Relaxed structures from a DFT study of CoCp(CO)2 adsorbed on hydroxylated rutile SnO2(110), with 4.7 terminal OH and 4.7 bridging OH per nm²

They can include metastable forms and reference structures, such as a clean host or a free molecule. Learned potentials proposed many of the starting structures, and made any amorphous part.

A slab (C7CoH29O110Sn48), relaxed in r2SCAN+rVV10 with the first 90 atoms held:
195
Lattice="11.7086 0 0 4.0184 10.9974 0 0 0 36" pbc="T T F"
H 0.828 0.143 5.003
H 3.453 1.976 5.006
H 6.062 3.806 5
H 8.692 5.643 5.003
H 11.317 7.475 5.007
H 13.927 9.304 5.001
O 2.922 1.295 5.444
O 5.537 3.125 5.444
O 8.164 4.962 5.444
O 10.786 6.794 5.445
O 13.402 8.622 5.445
O 4.319 10.459 5.444
H 6.565 1.755 5.693
H 9.187 3.588 5.692
H 11.807 5.422 5.694
H 2.718 7.256 5.695
H 5.341 9.089 5.694
H 7.963 10.921 5.693
O 7.095 1.01 6.107
O 9.716 2.843 6.107
O 12.337 4.676 6.109
O 3.249 6.51 6.108
O 5.871 8.343 6.108
O 8.492 10.176 6.108
O 9.669 0.12 7.24
O 12.29 1.953 7.241
O 3.202 3.786 7.242
O 5.824 5.619 7.24
O 8.445 7.452 7.241
O 11.066 9.284 7.242
Sn 2.659 1.777 7.392
Sn 5.279 3.61 7.392
Sn 7.901 5.443 7.391
Sn 10.522 7.275 7.392
Sn 13.143 9.109 7.392
Sn 4.056 10.942 7.392
Sn 8.5 1.793 7.465
Sn 11.122 3.626 7.466
Sn 2.034 5.459 7.466
Sn 4.655 7.292 7.465
Sn 7.277 9.125 7.465
Sn 9.898 10.958 7.466
O 4.719 1.633 7.638
O 7.339 3.466 7.635
O 9.961 5.299 7.638
O 12.582 7.132 7.638
O 3.494 8.965 7.635
O 6.116 10.798 7.637
O 7.262 0.776 8.745
O 9.883 2.609 8.745
O 12.504 4.442 8.746
O 3.417 6.274 8.745
O 6.038 8.107 8.745
O 8.659 9.94 8.746
O 11.658 0.071 9.449
O 2.571 1.904 9.449
O 5.192 3.738 9.449
O 7.813 5.571 9.449
O 10.434 7.403 9.45
O 13.056 9.236 9.45
Sn 1.314 0.911 10.747
O 5.114 1.058 10.712
Sn 3.936 2.744 10.747
O 7.735 2.891 10.712
Sn 6.556 4.577 10.747
O 10.356 4.724 10.713
Sn 9.178 6.41 10.747
O 12.977 6.557 10.713
Sn 11.799 8.243 10.747
O 3.89 8.39 10.713
Sn 14.42 10.076 10.748
O 6.511 10.223 10.714
Sn 7.173 0.904 10.802
Sn 9.794 2.737 10.802
Sn 12.415 4.57 10.802
Sn 3.328 6.403 10.802
Sn 5.949 8.236 10.802
Sn 8.57 10.069 10.803
O 9.226 0.759 10.857
O 11.847 2.592 10.857
O 2.76 4.425 10.857
O 5.381 6.258 10.858
O 8.002 8.091 10.858
O 10.623 9.924 10.857
O 2.657 1.782 12.054
O 5.278 3.615 12.054
O 7.899 5.448 12.054
O 10.52 7.28 12.055
O 13.141 9.114 12.055
O 4.054 10.947 12.054
O 7.122 0.982 12.85
O 9.75 2.814 12.858
O 12.371 4.633 12.861
O 3.284 6.468 12.861
O 5.901 8.299 12.862
O 8.514 10.137 12.855
Sn 5.844 0.011 14.133
Sn 11.694 0.013 14.096
O 9.641 0.165 14.063
Sn 2.606 1.849 14.089
Sn 8.474 1.848 14.138
O 12.258 1.994 14.082
Sn 5.234 3.681 14.103
O 3.184 3.828 14.098
Sn 7.854 5.516 14.098
O 5.799 5.657 14.093
Sn 10.474 7.348 14.095
O 8.417 7.497 14.082
Sn 13.095 9.182 14.097
O 11.04 9.332 14.071
O 4.67 1.7 14.226
O 7.288 3.529 14.232
Sn 11.086 3.679 14.168
O 9.909 5.363 14.21
Sn 13.71 5.512 14.159
O 12.533 7.198 14.215
Sn 4.623 7.343 14.164
O 3.443 9.026 14.215
Sn 7.237 9.175 14.162
O 6.061 10.861 14.211
O 7.204 0.872 15.448
O 9.8 2.693 15.49
O 12.451 4.517 15.47
O 3.373 6.343 15.481
O 5.983 8.187 15.485
O 8.603 10.046 15.464
O 11.598 0.128 16.174
O 2.526 1.952 16.163
O 5.173 3.787 16.227
O 7.778 5.62 16.185
O 10.389 7.468 16.166
O 13.012 9.32 16.174
O 10.292 4.782 17.296
O 12.931 6.614 17.286
O 3.848 8.443 17.344
O 6.48 10.296 17.306
Sn 1.269 0.95 17.43
O 5.1 1.153 17.396
Sn 3.871 2.79 17.423
Sn 9.154 6.468 17.449
Sn 11.775 8.282 17.429
Sn 7.149 0.931 17.462
Sn 9.757 2.803 17.544
O 7.657 2.916 17.498
Sn 6.545 4.642 17.464
Sn 12.354 4.646 17.51
Sn 3.284 6.464 17.526
Sn 5.909 8.313 17.537
Sn 8.527 10.138 17.5
Sn 14.391 10.113 17.464
O 10.598 9.954 17.633
O 9.198 0.798 17.726
O 11.834 2.629 17.679
O 2.716 4.451 17.698
O 5.367 6.304 17.735
O 7.988 8.138 17.688
O 2.696 1.724 18.809
O 7.926 5.43 18.844
O 10.556 7.254 18.814
O 13.161 9.069 18.82
O 4.087 10.917 18.824
O 5.207 3.692 18.898
H 3.234 0.978 19.19
H 11.088 6.506 19.218
H 13.681 8.323 19.233
H 4.632 10.179 19.235
H 8.444 4.704 19.283
O 9.642 3.337 19.51
O 12.063 5.095 19.479
O 2.943 6.864 19.493
O 5.726 8.881 19.479
O 8.375 10.619 19.494
O 6.9 0.843 19.613
H 6.071 0.331 19.781
H 11.396 4.47 19.811
H 2.287 6.227 19.817
H 7.874 9.924 19.947
H 6.774 1.748 20.023
H 5.35 8.192 20.04
H 9.341 2.624 20.083
C 5.372 3.616 20.266
H 1.528 3.007 20.591
O 6.403 3.134 20.703
Co 3.959 4.31 21.277
H 3.591 1.511 21.434
C 2.152 3.222 21.443
C 4.737 5.853 21.422
O 5.29 6.836 21.633
C 3.267 2.444 21.871
H 13.083 5.176 22.158
C 2.087 4.372 22.257
C 3.863 3.088 23
C 3.144 4.283 23.225
H 4.736 2.754 23.537
H 3.372 5.025 23.975
